Relaxed structures: Pd2Sn with Sb on 4 of 8 Sn sites

The cell and atoms relaxed within their starting symmetry. The learned potential PET-MAD chose the sites of any additives.

The crystal (Pd16Sb4Sn4), relaxed in r2SCAN:
{"group": "P-1", "cell": {"a": 7.204, "b": 7.243, "c": 9.198, "alpha": 106.32, "beta": 106.27, "gamma": 105.3}, "sites": [["Pd", "2i", 0.0128, 0.6838, 0.9443], ["Pd", "2i", 0.0505, 0.0046, 0.8003], ["Pd", "2i", 0.072, 0.2308, 0.555], ["Pd", "2i", 0.2382, 0.6919, 0.6969], ["Pd", "2i", 0.2469, 0.7909, 0.2965], ["Pd", "2i", 0.4414, 0.2517, 0.4449], ["Pd", "2i", 0.4506, 0.4945, 0.2022], ["Pd", "2i", 0.4883, 0.8095, 0.0538], ["Sb", "2i", 0.1803, 0.4511, 0.3827], ["Sb", "2i", 0.2114, 0.4193, 0.8826], ["Sn", "2i", 0.2913, 0.0726, 0.1168], ["Sn", "2i", 0.3311, 0.0292, 0.6172]]}
